Relaxed structures from a DFT study of an O vacancy in a stack of amorphous SiO2 between TiN(001) electrodes with 1.7 more O per nm²

They can include metastable forms and reference structures, such as a clean host or a free molecule. Learned potentials proposed many of the starting structures, and made any amorphous part.

A periodic cell (N65O91Si44Ti65), relaxed in r2SCAN:
265
Lattice="10.79 0 0 0 10.79 0 -0.142 -1.2255 29.3194" pbc="T T T"
N 3.211 2.696 0.048
N 4.883 5.168 0.021
N 2.365 6.881 0.049
N 1.52 0.214 0.123
Ti 3.603 0.57 0.108
N 5.718 1.032 0.126
Ti 7.795 1.389 0.136
N 9.906 1.859 0.105
Ti 9.555 3.955 0.087
N 0.753 4.344 0.069
N 8.996 6.035 0.124
Ti 4.388 7.32 0.061
N 6.541 7.717 0.113
N 10.651 8.515 0.138
N 3.977 9.335 0.062
N 8.216 10.184 0.054
Ti 1.176 2.279 0.206
Ti 2.795 4.762 0.166
Ti 8.619 8.129 0.21
Ti 10.261 10.607 0.227
N 5.314 3.122 2.12
N 9.428 3.946 2.148
N 2.808 4.78 2.145
Ti 4.922 5.185 2.128
N 6.953 5.599 2.106
N 4.448 7.257 2.144
Ti 1.57 0.157 2.214
N 3.638 0.622 2.162
Ti 5.706 1.044 2.168
N 7.778 1.47 2.16
Ti 9.847 1.899 2.21
N 1.157 2.285 2.172
Ti 3.287 2.697 2.16
Ti 0.692 4.395 2.195
Ti 9.004 5.987 2.182
N 0.306 6.434 2.158
Ti 2.386 6.9 2.176
Ti 6.499 7.654 2.186
N 8.607 8.095 2.191
Ti 10.727 8.479 2.222
N 1.964 8.923 2.159
Ti 4.019 9.338 2.165
N 6.112 9.756 2.15
Ti 8.17 10.188 2.204
N 10.264 10.585 2.201
Ti 7.354 3.544 2.279
Ti 3.648 0.629 4.24
N 1.565 0.202 4.302
N 5.699 1.035 4.28
Ti 7.769 1.431 4.302
N 9.86 1.871 4.321
Ti 1.162 2.284 4.316
N 3.221 2.699 4.269
Ti 5.268 3.122 4.319
N 7.37 3.54 4.289
Ti 9.46 3.96 4.262
N 0.729 4.368 4.299
Ti 2.805 4.779 4.258
N 4.876 5.193 4.262
Ti 6.932 5.621 4.263
N 9.023 6.017 4.301
Ti 0.315 6.436 4.304
N 2.377 6.858 4.29
Ti 4.452 7.263 4.28
N 6.525 7.684 4.295
Ti 8.608 8.092 4.313
N 10.693 8.492 4.304
N 4.042 9.343 4.292
Ti 6.129 9.745 4.301
N 8.189 10.159 4.303
Ti 10.26 10.563 4.305
Ti 1.964 8.923 4.362
N 10.269 -0.216 6.425
Ti 1.594 0.2 6.411
N 3.641 0.637 6.443
Ti 5.696 1.033 6.391
N 7.782 1.461 6.436
Ti 9.855 1.883 6.355
N 1.135 2.281 6.383
Ti 3.188 2.685 6.362
N 5.297 3.127 6.405
Ti 7.412 3.567 6.397
Ti 0.668 4.362 6.415
N 2.797 4.778 6.41
Ti 4.908 5.215 6.394
N 6.949 5.603 6.448
Ti 9 5.967 6.418
Ti 2.396 6.857 6.401
N 4.453 7.273 6.429
Ti 6.516 7.654 6.397
N 8.608 8.075 6.417
Ti 10.693 8.483 6.406
N 1.979 8.921 6.447
Ti 4.059 9.368 6.413
N 6.123 9.751 6.425
Ti 8.177 10.163 6.398
N 9.438 3.925 6.472
N 0.306 6.424 6.46
Ti 7.719 1.434 8.427
Ti 1.235 2.285 8.397
N 3.208 2.736 8.398
Ti 5.269 3.137 8.375
Ti 2.822 4.769 8.43
Ti 8.598 8.056 8.412
Ti 10.244 10.434 8.441
N 1.575 0.197 8.492
N 5.728 1.065 8.525
N 7.358 3.54 8.524
N 0.705 4.304 8.453
N 4.857 5.2 8.536
N 2.419 6.847 8.507
Ti 4.446 7.274 8.468
N 6.524 7.669 8.458
Ti 1.989 8.945 8.468
N 4.043 9.398 8.504
N 8.212 10.159 8.485
N 9.005 6.022 8.552
N 10.681 8.475 8.553
Ti 6.144 9.77 8.577
Ti 3.686 0.696 8.715
Ti 0.349 6.436 8.651
Ti 9.367 4.085 8.832
Ti 6.879 5.632 8.767
N 9.804 1.768 9.032
O 6.333 9.61 10.442
O 1.136 2.083 10.532
O 0.606 6.072 10.478
O 3.63 1.418 10.579
Si 10.412 1.45 10.602
O 6.806 5.829 10.636
O 10.484 -0.223 10.689
O 9.314 4.14 10.737
O 2.634 4.091 10.867
O 4.16 8.021 10.907
O 1.76 8.778 10.93
Si 2.599 2.446 11.237
Si 1.512 5.203 11.464
Si 5.437 8.922 11.528
Si 0.66 9.708 11.71
O 8.534 7.526 11.792
Si 2.827 7.854 11.836
O 9.844 2.008 12.007
Si 7.151 6.637 11.962
Si 9.869 3.654 12.168
O 2.445 6.334 12.169
O 0.566 4.294 12.412
O 6.096 7.763 12.424
O 4.91 10.073 12.534
O 1.404 0.03 12.558
O 10.686 8.707 12.674
O 2.514 2.28 12.864
Si 9.361 7.937 13.126
O 7.283 5.72 13.295
O 3.014 8.539 13.296
O 9.098 3.949 13.563
Si 2.034 0.973 13.703
Si 4.067 9.663 13.843
O 9.728 6.534 13.86
Si 8.606 5.37 14.148
O 8.571 8.919 14.154
O 3.277 0.177 14.378
O 0.907 1.226 14.829
O 5.043 9.028 14.947
O 8.332 5.419 15.742
Si 8.744 9.235 15.746
O 10.007 -0.532 15.97
Si 0.436 0.541 16.234
O 7.249 9.685 16.303
O 9.229 7.858 16.437
Si 5.676 9.169 16.422
Si 9.134 6.303 16.848
O 1.847 0.059 16.918
O 10.562 5.575 17.079
O 4.561 -0.692 17.201
O 10.551 1.653 17.176
O 5.714 7.71 17.152
Si 3.045 -0.557 17.836
O 2.417 8.755 18.12
O 8.434 6.327 18.298
O 1.911 6.076 18.357
Si 0.547 5.197 18.46
O 0.606 3.587 18.643
Si 10.57 2.184 18.695
Si 5.628 7.303 18.723
O 6.09 5.752 18.942
Si 2.557 7.418 19.006
O 3.321 0.347 19.17
O 9.022 2.266 19.217
O 4.122 7.231 19.272
O 6.352 8.56 19.499
O 0.569 1.116 19.622
O 6.935 0.503 19.72
O 10.482 5.686 19.759
Si 8.972 6.247 19.824
O 6.671 3.16 19.939
Si 7.71 1.9 20.121
Si 6.496 4.769 20.177
Si 6.411 9.899 20.446
O 1.874 7.7 20.453
O 9.015 7.704 20.459
O 7.962 5.288 20.655
Si 3.527 0.257 20.788
O 2.506 5.163 20.941
O 10.193 -0.851 20.95
O 4.889 -0.639 21.018
Si 0.547 0.296 21.02
O 2.054 -0.262 21.314
O 5.332 5.021 21.268
Si 9.06 8.918 21.503
O 3.776 1.633 21.638
Si 2.039 6.607 21.628
O 7.564 9.563 21.559
O 8.208 1.684 21.66
Si 3.864 5.159 21.895
O 0.046 1.321 22.169
O 0.725 6.62 22.512
O 3.454 6.645 22.506
Si 9.373 1.634 22.792
O 3.685 3.975 22.942
O 9.537 8.362 22.95
Si 3.747 2.377 23.088
O 9.159 5.795 23.185
O 9.489 3.123 23.399
Si 10.239 6.978 23.428
O 7.094 4.114 23.766
O 9.079 0.497 23.94
O 2.386 2.007 23.899
O 5.173 2.139 23.871
Si 8.686 4.432 23.91
Si 6.121 3.17 24.696
O 0.021 7.135 24.935
O 2.002 8.957 25.09
O 4.038 -0.094 25.171
Si 1.498 2.125 25.25
Si 9.764 0.161 25.4
O 0.359 0.997 25.369
O 9.122 4.688 25.436
O 0.742 3.524 25.522
O 5.093 4.16 25.479
O 5.931 6.726 25.451
O 7.146 2.424 25.698
Si 0.659 8.338 25.827
Si 3.406 9.306 25.824
O 10.246 9.456 25.813
Si 10.276 4.107 26.392
Si 5.645 5.377 26.375
Si 5.018 7.698 26.43
Si 3.795 0.811 26.548
O 2.56 1.859 26.45
O 8.68 0.571 26.553
Si 8.02 2.022 26.995
O 9.443 2.904 27.197
O 4.468 6.25 27.23
O 3.243 -0.609 27.298
O 5.006 1.527 27.257
O 6.795 4.82 27.32
O 1.24 7.913 27.265
O 0.036 5.177 27.416
O 5.924 8.585 27.388
N 7.398 2.097 28.608
Ti 1.7 7.715 29.111
Ti 5.084 1.846 29.156
Ti 6.799 4.541 29.212
Ti 0.168 5.238 29.279
Ti 6.027 8.535 29.285

A periodic cell (N65O91Si44Ti65, net moment 0.2 μB), relaxed in HSE06:
265
Lattice="10.79 0 0 0 10.79 0 -0.142 -1.2255 29.3194" pbc="T T T"
Ti 0.308 6.476 0.02
Ti 6.209 9.755 0.02
N 3.207 2.698 0.065
Ti 9.583 3.917 0.12
N 0.755 4.337 0.107
N 4.874 5.171 0.065
N 2.359 6.907 0.076
Ti 4.337 7.337 0.098
N 3.947 9.332 0.088
N 8.226 10.199 0.069
N 1.514 0.212 0.159
Ti 3.604 0.561 0.162
N 5.727 1.039 0.163
Ti 7.763 1.381 0.172
N 9.918 1.867 0.159
Ti 1.207 2.297 0.247
Ti 2.786 4.753 0.215
N 8.983 6.049 0.158
N 6.555 7.732 0.156
N 10.657 8.526 0.175
Ti 8.63 8.168 0.252
Ti 10.25 10.622 0.29
N 5.31 3.13 2.145
N 9.419 3.953 2.147
N 6.954 5.61 2.107
Ti 1.597 0.142 2.239
N 3.644 0.633 2.174
Ti 5.683 1.044 2.187
N 7.774 1.479 2.18
N 1.158 2.292 2.189
Ti 3.29 2.709 2.176
Ti 0.664 4.409 2.228
N 2.806 4.788 2.165
Ti 4.945 5.194 2.151
Ti 8.987 5.977 2.213
N 0.301 6.437 2.166
Ti 2.397 6.921 2.213
N 4.452 7.256 2.151
Ti 6.484 7.646 2.223
N 8.612 8.104 2.211
N 1.959 8.929 2.188
Ti 4.002 9.344 2.191
N 6.108 9.764 2.165
Ti 8.167 10.208 2.223
N 10.265 10.596 2.228
Ti 9.85 1.927 2.257
Ti 7.355 3.553 2.304
Ti 10.755 8.484 2.259
Ti 3.661 0.647 4.206
Ti 9.481 3.954 4.242
Ti 2.803 4.759 4.24
N 1.561 0.211 4.306
N 5.697 1.038 4.278
Ti 7.756 1.411 4.326
N 9.862 1.878 4.325
N 3.221 2.697 4.279
Ti 5.232 3.142 4.328
N 7.371 3.548 4.294
N 0.73 4.374 4.311
N 4.872 5.204 4.253
Ti 6.93 5.642 4.252
N 9.03 6.027 4.3
Ti 0.32 6.46 4.282
N 2.369 6.875 4.299
Ti 4.428 7.26 4.271
N 6.52 7.696 4.296
Ti 8.611 8.138 4.344
N 10.695 8.501 4.305
N 4.04 9.351 4.3
Ti 6.164 9.736 4.285
N 8.189 10.172 4.315
Ti 10.229 10.555 4.284
Ti 1.202 2.291 4.352
Ti 1.95 8.955 4.409
Ti 9.833 1.9 6.332
N 10.261 -0.208 6.43
Ti 1.617 0.193 6.394
N 3.648 0.656 6.434
Ti 5.713 1.057 6.388
N 7.776 1.467 6.413
N 1.125 2.288 6.377
Ti 3.181 2.671 6.355
N 5.3 3.133 6.38
Ti 7.433 3.581 6.369
Ti 0.643 4.384 6.4
N 2.798 4.781 6.405
Ti 4.93 5.207 6.369
N 6.946 5.614 6.444
Ti 8.977 5.959 6.38
Ti 2.417 6.89 6.369
N 4.456 7.274 6.413
Ti 6.498 7.654 6.369
N 8.607 8.078 6.396
Ti 10.709 8.486 6.388
N 1.981 8.926 6.443
Ti 4.047 9.387 6.392
N 6.128 9.759 6.413
Ti 8.162 10.165 6.386
N 9.443 3.934 6.461
N 0.308 6.432 6.452
Ti 5.251 3.162 8.336
Ti 7.72 1.43 8.386
Ti 1.269 2.276 8.359
N 3.224 2.748 8.39
N 0.705 4.309 8.411
Ti 2.827 4.769 8.388
Ti 4.452 7.241 8.421
N 6.513 7.679 8.424
Ti 8.604 8.075 8.367
Ti 1.989 8.983 8.418
Ti 10.214 10.423 8.427
N 1.577 0.206 8.469
N 5.725 1.069 8.504
N 7.373 3.551 8.482
N 4.858 5.22 8.517
N 9.014 6.024 8.517
N 2.427 6.853 8.458
N 10.681 8.485 8.537
N 4.048 9.411 8.466
N 8.207 10.168 8.469
Ti 0.354 6.461 8.616
Ti 6.134 9.758 8.555
Ti 3.718 0.735 8.712
Ti 6.882 5.651 8.728
Ti 9.368 4.124 8.801
N 9.8 1.768 8.998
O 0.635 6.075 10.424
O 6.306 9.609 10.409
O 1.135 2.103 10.496
O 3.622 1.428 10.561
Si 10.413 1.469 10.563
O 6.827 5.848 10.59
O 10.487 -0.203 10.658
O 9.327 4.148 10.687
O 2.64 4.1 10.853
O 4.134 8.043 10.89
O 1.74 8.787 10.935
Si 2.59 2.457 11.216
Si 1.519 5.215 11.434
Si 5.419 8.924 11.504
Si 0.646 9.728 11.697
O 8.514 7.553 11.78
Si 2.813 7.871 11.83
Si 7.145 6.646 11.928
O 9.841 2.027 11.964
Si 9.87 3.669 12.122
O 2.435 6.348 12.154
O 0.56 4.314 12.372
O 6.074 7.753 12.383
O 1.389 0.048 12.543
O 4.919 10.075 12.52
O 10.651 8.747 12.659
O 2.502 2.289 12.841
Si 9.337 7.965 13.112
O 7.277 5.727 13.258
O 3.016 8.55 13.287
O 9.095 3.971 13.51
Si 2.03 0.983 13.685
O 9.711 6.559 13.832
Si 4.072 9.674 13.827
Si 8.601 5.384 14.109
O 8.556 8.942 14.147
O 3.281 0.193 14.346
O 0.915 1.223 14.823
O 5.042 9.053 14.939
O 8.34 5.422 15.704
Si 8.739 9.249 15.738
O 10.007 -0.528 15.965
Si 0.44 0.541 16.227
O 7.246 9.7 16.298
O 9.221 7.864 16.413
Si 5.673 9.189 16.414
Si 9.138 6.308 16.812
O 1.847 0.06 16.916
O 10.568 5.59 17.044
O 5.711 7.731 17.142
O 4.554 -0.68 17.194
O 10.554 1.652 17.165
Si 3.045 -0.547 17.839
O 2.416 8.77 18.131
O 1.907 6.085 18.338
O 8.437 6.32 18.26
Si 0.544 5.207 18.427
O 0.597 3.599 18.612
Si 10.569 2.192 18.678
Si 5.623 7.32 18.71
O 6.096 5.774 18.931
Si 2.555 7.421 18.996
O 3.331 0.357 19.172
O 9.023 2.267 19.196
O 4.118 7.229 19.247
O 6.337 8.578 19.489
O 0.569 1.136 19.614
O 6.938 0.52 19.727
O 10.479 5.694 19.722
Si 8.976 6.267 19.783
O 6.692 3.184 19.928
Si 7.719 1.916 20.113
Si 6.509 4.792 20.162
O 1.881 7.685 20.449
O 9.033 7.731 20.398
Si 6.415 9.911 20.44
O 7.969 5.326 20.633
Si 3.537 0.271 20.791
O 10.204 -0.836 20.944
O 2.529 5.155 20.937
O 4.898 -0.625 21.017
Si 0.553 0.314 21.009
O 2.058 -0.242 21.303
O 5.35 5.036 21.255
Si 9.075 8.919 21.471
O 7.577 9.559 21.537
O 8.226 1.71 21.648
Si 2.051 6.592 21.62
O 3.794 1.628 21.665
Si 3.885 5.161 21.887
O 0.055 1.339 22.156
O 0.735 6.593 22.501
O 3.462 6.64 22.496
Si 9.386 1.65 22.782
O 3.722 3.981 22.936
O 9.549 8.34 22.906
Si 3.777 2.387 23.106
O 9.172 5.79 23.219
O 9.501 3.127 23.41
Si 10.258 6.972 23.416
O 7.12 4.116 23.818
O 9.094 0.505 23.92
O 2.421 2.039 23.928
O 5.196 2.155 23.898
Si 8.711 4.429 23.948
Si 6.141 3.177 24.738
O 0.052 7.157 24.914
O 2.05 8.947 25.13
O 4.07 -0.091 25.23
O 0.374 1.017 25.338
Si 1.521 2.136 25.269
Si 9.787 0.176 25.374
O 5.112 4.168 25.514
O 9.159 4.676 25.47
O 5.943 6.729 25.508
O 0.77 3.529 25.572
O 7.154 2.428 25.746
Si 0.677 8.352 25.818
O 10.277 9.474 25.776
Si 3.441 9.31 25.874
Si 10.3 4.101 26.441
Si 5.649 5.38 26.422
O 8.718 0.577 26.534
O 2.556 1.839 26.479
Si 5.04 7.702 26.488
Si 3.801 0.811 26.602
Si 8.048 2.005 27.022
O 9.463 2.897 27.238
O 3.255 -0.612 27.342
O 4.994 1.543 27.318
O 4.474 6.257 27.273
O 1.207 7.923 27.278
O 6.784 4.826 27.379
O 5.943 8.578 27.449
O 0.045 5.161 27.478
N 7.442 2.044 28.631
Ti 1.671 7.724 29.088
Ti 5.047 1.864 29.209
Ti 6.818 4.606 29.265
